Relaxed structures: Fm-3m BaF2(110) on Pm-3m CsBr(110)

1 cell of BaF2(110) on 1 of CsBr(110), with [1-10] along [001]; the film is strained by −1.9% and −1.9% in the plane and +1.8% along its normal. The learned potential PET-MAD placed the film on the substrate, for up to three pairs of terminations. DFT then relaxed up to 6 Å on each side of the interface, with the rest of the substrate held and the rest of the film rigid, and the same atoms of each slab alone.

The interface (9 Ba, 6 Br, 6 Cs and 18 F atoms), relaxed in r2SCAN+rVV10:
39
Lattice="4.2709 0 0 0 6.04 0 0 0 50.4" pbc="T T F"
Cs 0 3.019 7.301
Br 2.135 6.035 7.288
Cs 0.011 0.009 10.312
Br 2.127 3.018 10.306
Br 2.135 0 13.341
Cs 0 3.02 13.341
Cs 0 0 16.361
Br 2.135 3.02 16.361
Cs 0.015 3.021 19.334
Br 2.15 0.002 19.459
Br 2.164 3.024 22.259
Cs 0.037 0.005 22.628
F 0.067 1.511 25.351
F 0.067 4.543 25.351
Ba 2.203 3.027 25.457
Ba 0.07 0.008 27.536
F 2.205 1.544 27.602
F 2.205 4.512 27.601
F 0.072 1.487 29.799
Ba 2.207 3.028 29.815
F 0.072 4.569 29.799
Ba 0.073 0.008 32.024
F 2.208 1.542 32.023
F 2.21 4.514 32.024
F 0.074 1.494 34.239
Ba 2.208 3.028 34.238
F 0.072 4.561 34.238
Ba 0.073 0.008 36.452
F 2.208 1.542 36.452
F 2.21 4.514 36.453
F 0.073 1.486 38.686
Ba 2.207 3.027 38.658
F 0.073 4.568 38.686
F 2.207 1.555 40.886
F 2.208 4.501 40.885
Ba 0.07 0.008 40.954
Ba 2.208 3.026 42.989
F 0.074 1.588 43.075
F 0.073 4.462 43.065

The strained slab of Fm-3m BaF2(110) alone (9 Ba and 18 F atoms), relaxed in r2SCAN+rVV10:
27
Lattice="4.2709 0 0 0 6.04 0 0 0 30.72" pbc="T T F"
F 0.083 1.58 6.535
F 0.083 4.477 6.538
Ba 2.217 3.029 6.602
Ba 0.082 0.009 8.649
F 2.218 1.561 8.712
F 2.218 4.499 8.712
F 0.083 1.488 10.917
Ba 2.218 3.03 10.943
F 0.083 4.572 10.917
Ba 0.084 0.01 13.146
F 2.218 1.544 13.146
F 2.22 4.516 13.147
F 0.085 1.496 15.361
Ba 2.219 3.03 15.361
F 0.083 4.564 15.361
Ba 0.084 0.01 17.575
F 2.218 1.544 17.575
F 2.22 4.516 17.576
F 0.084 1.488 19.809
Ba 2.217 3.029 19.781
F 0.083 4.57 19.808
F 2.217 1.557 22.009
F 2.219 4.503 22.008
Ba 0.081 0.01 22.076
Ba 2.218 3.028 24.112
F 0.084 1.59 24.198
F 0.083 4.463 24.188
